Relaxed surfaces of HfSc7Ga4Ag4 (P-43m)

Miller indices refer to the conventional cell with roughly a = 6.8 Å. A slab's termination, or an adsorbate's site, needn't be the most stable one. Unless it was free, the lattice is the bulk crystal's, which may come from another functional.

A (110) slab (12 Ag, 12 Ga, 3 Hf and 21 Sc atoms, net moment 7.1 μB), relaxed in r2SCAN with the first 16 atoms held:
48
Lattice="6.7598 0 0 0 9.5598 0 0 0 26.9951" pbc="T T F"
Ga 1.682 0 12.337
Ag 5.038 0 12.28
Sc 0 2.39 12.325
Sc 3.38 2.39 12.325
Ga 1.682 4.78 12.314
Sc 0 7.17 12.325
Sc 3.38 7.17 12.325
Ag 5.038 4.78 12.371
Hf 0 0 14.715
Sc 3.38 0 14.715
Ag 1.722 2.435 14.715
Ga 5.078 2.378 14.715
Sc 0 4.78 14.715
Sc 3.38 4.78 14.715
Ag 1.722 7.124 14.715
Ga 5.078 7.182 14.715
Ga 1.566 0 7.524
Sc 3.317 2.31 7.491
Sc 0.038 2.51 7.548
Sc 0.038 7.05 7.548
Sc 3.317 7.25 7.491
Ga 1.792 4.78 7.556
Ag 5.223 0 7.692
Ag 4.863 4.78 7.677
Sc 3.408 0 9.91
Ag 1.745 2.342 9.943
Ga 5.061 2.411 9.893
Hf 6.754 4.78 9.929
Ga 5.061 7.149 9.893
Ag 1.745 7.218 9.943
Sc 0.01 0 9.967
Sc 3.36 4.78 9.98
Ag 4.932 4.78 17.043
Ga 1.672 0 17.131
Ag 5.066 0 17.135
Sc 0.001 2.407 17.067
Sc 3.388 2.366 17.136
Ga 1.748 4.78 17.131
Sc 0.001 7.153 17.067
Sc 3.388 7.194 17.136
Hf 6.691 4.78 19.339
Ag 1.641 2.375 19.355
Ag 1.641 7.185 19.355
Sc 3.444 0 19.537
Sc 6.716 0 19.53
Ga 5.13 2.413 19.561
Sc 3.422 4.78 19.59
Ga 5.13 7.147 19.561

A (111) slab (12 Ag, 12 Ga, 3 Hf and 21 Sc atoms, net moment 5.1 μB), relaxed in r2SCAN with the first 20 atoms held:
48
Lattice="9.5598 0 0 4.7799 8.279 0 0 0 26.7083" pbc="T T F"
Ag 0 0 11.329
Ag 7.215 4.166 11.403
Ag 11.904 4.166 11.403
Ag 9.56 8.227 11.403
Sc 2.39 1.38 12.36
Sc 7.17 1.38 12.36
Sc 4.78 5.519 12.36
Sc 9.56 5.519 12.36
Ga 9.56 2.746 13.34
Ga 4.78 2.76 13.321
Ga 7.158 6.906 13.34
Ga 11.962 6.906 13.34
Hf 0 0 14.311
Sc 4.78 0 14.311
Sc 2.39 4.14 14.311
Sc 7.17 4.14 14.311
Ag 9.56 5.519 15.231
Ag 2.435 1.406 15.306
Ag 7.124 1.406 15.306
Ag 4.78 5.467 15.306
Ag 9.572 2.785 7.769
Ag 7.198 6.897 7.769
Sc 4.834 0.101 8.52
Sc 2.504 4.136 8.52
Sc 7.05 4.07 8.507
Sc 14.273 8.241 8.482
Ga 9.572 5.526 9.19
Ga 2.397 1.384 9.267
Ga 7.16 1.369 9.347
Ga 4.766 5.516 9.347
Hf 4.757 2.746 10.342
Sc 11.913 6.878 10.31
Sc 9.576 2.778 10.416
Sc 7.193 6.904 10.416
Sc 11.945 6.897 16.242
Sc 4.762 2.75 16.271
Sc 9.571 2.772 16.335
Sc 7.186 6.903 16.335
Ga 0.019 0.011 17.306
Ga 7.16 4.134 17.425
Ga 11.928 4.125 17.482
Ga 9.536 8.268 17.482
Hf 9.501 5.485 18.015
Sc 2.309 1.333 18.184
Sc 7.255 1.381 18.204
Sc 4.824 5.592 18.204
Ag 4.769 2.754 18.911
Ag 11.86 6.847 18.927

A (100) slab (8 Ag, 8 Ga, 2 Hf and 14 Sc atoms, net moment 4 μB), relaxed in r2SCAN with the first 16 atoms held:
32
Lattice="6.7598 0 0 0 6.7598 0 0 0 26.8617" pbc="T T F"
Ga 1.682 1.682 10.904
Ag 5.038 1.722 10.944
Ag 1.722 5.038 10.944
Ga 5.078 5.078 10.904
Sc 0 0 12.602
Sc 3.38 0 12.602
Sc 0 3.38 12.602
Sc 3.38 3.38 12.602
Ag 1.722 1.722 14.26
Ga 5.078 1.682 14.3
Ag 5.038 5.038 14.26
Ga 1.682 5.078 14.3
Hf 0 0 15.982
Sc 3.38 0 15.982
Sc 0 3.38 15.982
Sc 3.38 3.38 15.982
Ag 1.633 1.633 7.559
Ag 5.127 5.127 7.559
Ga 5.129 1.63 7.721
Ga 1.63 5.129 7.721
Sc 3.38 3.38 9.122
Hf 0 0 9.207
Sc 3.38 0 9.164
Sc 0 3.38 9.164
Ga 1.704 1.704 17.709
Ag 4.997 1.763 17.734
Ag 1.763 4.997 17.734
Ga 5.056 5.056 17.709
Sc 0 0 19.16
Sc 3.38 0 19.324
Sc 0 3.38 19.324
Sc 3.38 3.38 19.374

A (211) slab (16 Ag, 16 Ga, 4 Hf and 28 Sc atoms, net moment 7.1 μB), relaxed in r2SCAN with the first 32 atoms held:
64
Lattice="9.5598 0 0 0 11.7083 0 0 0 24.6588" pbc="T T F"
Sc 2.39 0 10.26
Sc 7.17 0 10.26
Ga 2.378 2.932 10.266
Ga 7.182 2.932 10.266
Sc 2.39 5.854 10.26
Sc 7.17 5.854 10.26
Ag 2.345 8.8 10.286
Ag 7.215 8.8 10.286
Ag 0 0.92 11.64
Ag 4.78 0.994 11.587
Hf 0 3.903 11.64
Sc 4.78 3.903 11.64
Ga 0 6.815 11.64
Ga 4.78 6.835 11.626
Sc 0 9.757 11.64
Sc 4.78 9.757 11.64
Sc 2.39 1.951 13.019
Sc 7.17 1.951 13.019
Ag 2.435 4.897 13.046
Ag 7.124 4.897 13.046
Sc 2.39 7.806 13.019
Sc 7.17 7.806 13.019
Ga 2.402 10.737 13.026
Ga 7.158 10.737 13.026
Ag 0 8.8 14.347
Sc 0 0 14.399
Hf 4.78 0 14.399
Ga 0 2.932 14.386
Ga 4.78 2.913 14.399
Sc 0 5.854 14.399
Sc 4.78 5.854 14.399
Ag 4.78 8.726 14.399
Sc 2.395 4.007 7.608
Sc 7.164 4.007 7.608
Sc 2.457 9.74 7.555
Sc 7.103 9.74 7.555
Ag 2.404 1.009 7.716
Ag 7.155 1.009 7.716
Ga 2.464 6.925 7.7
Ga 7.096 6.925 7.7
Ag 4.78 5.222 8.42
Ag 0 5.112 8.613
Sc 0 7.922 8.746
Ga 0 10.832 8.669
Ga 4.78 10.899 8.719
Sc 0 2.062 8.875
Sc 4.78 2.105 8.866
Hf 4.78 8.005 8.881
Sc 2.382 3.772 15.813
Sc 7.177 3.772 15.813
Sc 2.39 9.581 15.859
Sc 7.17 9.581 15.859
Ga 2.401 6.676 15.996
Ga 7.159 6.676 15.996
Ag 2.35 0.663 16.115
Ag 7.21 0.663 16.115
Ag 4.78 4.82 16.943
Hf 0 7.799 16.946
Ga 4.78 10.607 16.925
Sc 4.78 1.799 17.005
Sc 0 1.851 17.04
Ag 0 4.847 16.977
Ga 0 10.612 16.988
Sc 4.78 7.78 17.14

A (221) slab (20 Ag, 20 Ga, 5 Hf and 35 Sc atoms, net moment 10.3 μB), relaxed in r2SCAN with the first 28 atoms held:
80
Lattice="9.5598 0 0 4.7799 14.3397 0 0 0 26.2663" pbc="T T F"
Ga 4.78 5.573 11.429
Ga 9.56 5.565 11.452
Ag 7.215 12.777 11.454
Ag 11.904 12.777 11.454
Sc 0 0 12.007
Sc 4.78 0 12.007
Sc 2.39 7.17 12.007
Sc 7.17 7.17 12.007
Ag 9.56 8.748 12.516
Ga 2.378 1.601 12.573
Ga 7.182 1.601 12.573
Ag 4.78 8.718 12.602
Sc 4.78 3.187 13.133
Hf 9.56 3.187 13.133
Sc 7.17 10.356 13.133
Sc 11.95 10.356 13.133
Ag 2.435 4.81 13.707
Ag 7.124 4.81 13.707
Ga 4.78 11.946 13.683
Ga 9.56 11.938 13.705
Sc 4.78 6.373 14.26
Sc 9.56 6.373 14.26
Sc 7.17 13.543 14.26
Sc 11.95 13.543 14.26
Ag 4.78 0.782 14.77
Ga 7.182 7.974 14.826
Ga 11.938 7.974 14.826
Ag 9.56 0.751 14.855
Sc 4.78 1.718 7.625
Sc 9.56 1.655 7.614
Ga 2.394 3.241 8.026
Ga 7.165 3.241 8.026
Ag 4.78 10.426 8.259
Ag 9.56 10.495 8.323
Sc 9.56 4.703 8.585
Hf 4.78 4.62 8.731
Sc 7.133 12.045 8.661
Sc 11.986 12.045 8.661
Ga 9.56 13.558 9.025
Ga 4.78 13.589 9.083
Ag 2.367 6.247 9.29
Ag 7.193 6.247 9.29
Sc 2.411 0.791 9.683
Sc 7.149 0.791 9.683
Sc 4.78 7.901 9.694
Sc 9.56 7.944 9.737
Ga 7.155 9.532 10.161
Ga 11.965 9.532 10.161
Ag 9.56 2.316 10.342
Ag 4.78 2.304 10.471
Sc 2.37 3.96 10.92
Sc 7.189 3.96 10.92
Hf 4.78 11.147 10.881
Sc 9.56 11.152 10.889
Sc 2.345 2.403 15.354
Sc 7.215 2.403 15.354
Sc 4.78 9.576 15.364
Hf 9.56 9.566 15.376
Ag 7.114 11.208 15.885
Ag 12.006 11.208 15.885
Ga 4.78 3.99 16.09
Ga 9.56 4.039 16.111
Sc 2.423 5.588 16.56
Sc 7.137 5.588 16.56
Sc 4.78 12.805 16.584
Sc 9.56 12.779 16.553
Ag 9.56 7.141 16.953
Ag 4.78 7.334 16.974
Ga 2.391 0.011 17.255
Ga 7.169 0.011 17.255
Hf 4.78 1.505 17.456
Sc 9.56 1.543 17.651
Sc 7.233 8.848 17.651
Sc 11.886 8.848 17.651
Ag 2.44 3.038 17.972
Ag 7.119 3.038 17.972
Ga 4.78 10.35 18.185
Ga 9.56 10.416 18.175
Sc 7.163 11.908 18.65
Sc 11.956 11.908 18.65

A (321) slab (24 Ag, 24 Ga, 6 Hf and 42 Sc atoms, net moment 11.8 μB), relaxed in r2SCAN with the first 40 atoms held:
96
Lattice="11.7083 0 0 3.9028 14.6028 0 0 0 25.8398" pbc="T T F"
Sc 1.951 5.737 11.113
Ag 4.897 5.687 11.13
Sc 7.806 5.737 11.113
Ga 10.737 5.724 11.118
Sc 3.903 13.038 11.113
Ga 6.835 13.041 11.1
Sc 9.757 13.038 11.113
Ag 12.703 13.048 11.062
Ga 2.913 3.129 12.017
Sc 5.854 3.129 12.017
Ag 8.726 3.129 12.017
Hf 11.708 3.129 12.017
Sc 7.806 10.431 12.017
Ga 10.737 10.441 12.025
Sc 13.66 10.431 12.017
Ag 4.897 10.47 12.051
Ag 0.994 0.472 12.937
Sc 3.903 0.522 12.92
Ga 6.835 0.509 12.924
Sc 9.757 0.522 12.92
Ga 2.932 7.826 12.907
Sc 5.854 7.823 12.92
Ag 8.8 7.833 12.868
Sc 11.708 7.823 12.92
Sc 3.903 5.215 13.823
Ga 6.835 5.226 13.832
Sc 9.757 5.215 13.823
Sc 5.854 12.517 13.823
Ag 8.726 12.517 13.823
Hf 11.708 12.517 13.823
Ga 14.621 12.517 13.823
Ag 12.703 5.255 13.858
Sc 1.951 2.608 14.727
Ag 4.897 2.618 14.675
Sc 7.806 2.608 14.727
Ga 10.737 2.61 14.713
Sc 3.903 9.909 14.727
Ga 6.835 9.896 14.731
Sc 9.757 9.909 14.727
Ag 12.703 9.859 14.744
Sc 5.826 1.425 7.614
Ga 3.015 1.349 7.74
Sc 11.81 1.581 7.657
Ag 8.818 1.429 7.757
Ga 10.91 13.537 8.35
Sc 13.795 13.47 8.398
Sc 5.793 6.345 8.466
Sc 11.775 6.316 8.5
Ag 8.778 6.227 8.609
Ga 2.979 6.32 8.6
Hf 8.052 13.54 8.567
Ag 5.123 13.708 8.551
Sc 3.976 3.703 9.147
Ga 6.89 3.704 9.106
Ag 1.155 3.801 9.069
Sc 5.821 10.927 9.24
Sc 11.74 10.951 9.243
Sc 9.842 3.642 9.305
Ga 2.924 10.839 9.316
Ag 8.763 10.862 9.456
Ag 12.962 8.457 9.854
Ga 6.952 8.401 10.044
Sc 7.728 1.066 10.23
Sc 9.877 8.322 10.221
Hf 4.053 8.378 10.198
Ga 10.692 1.021 10.254
Sc 1.86 1.146 10.315
Ag 4.692 1.19 10.304
Hf 7.86 7.237 15.555
Sc 1.992 7.251 15.617
Ag 4.967 7.343 15.599
Ga 10.744 7.336 15.593
Sc 11.656 0.013 15.663
Sc 9.696 14.551 15.725
Ag 12.54 14.588 15.748
Ga 6.753 14.567 15.79
Ag 4.854 11.987 16.37
Sc 11.558 4.688 16.544
Ga 10.721 11.986 16.498
Sc 5.657 4.694 16.607
Sc 7.819 12.035 16.579
Sc 13.575 12.005 16.572
Ga 2.768 4.646 16.787
Ag 8.451 4.535 16.883
Hf 3.926 2.105 17.228
Sc 9.667 2.081 17.325
Ag 0.967 2.16 17.272
Ga 6.72 2.151 17.281
Ag 8.713 9.358 17.269
Ga 2.84 9.409 17.422
Sc 5.772 9.433 17.452
Sc 11.673 9.441 17.465
Sc 9.596 6.763 18.146
Ag 12.611 6.83 18.105
Ga 6.709 6.87 18.086
Sc 3.885 6.874 18.26
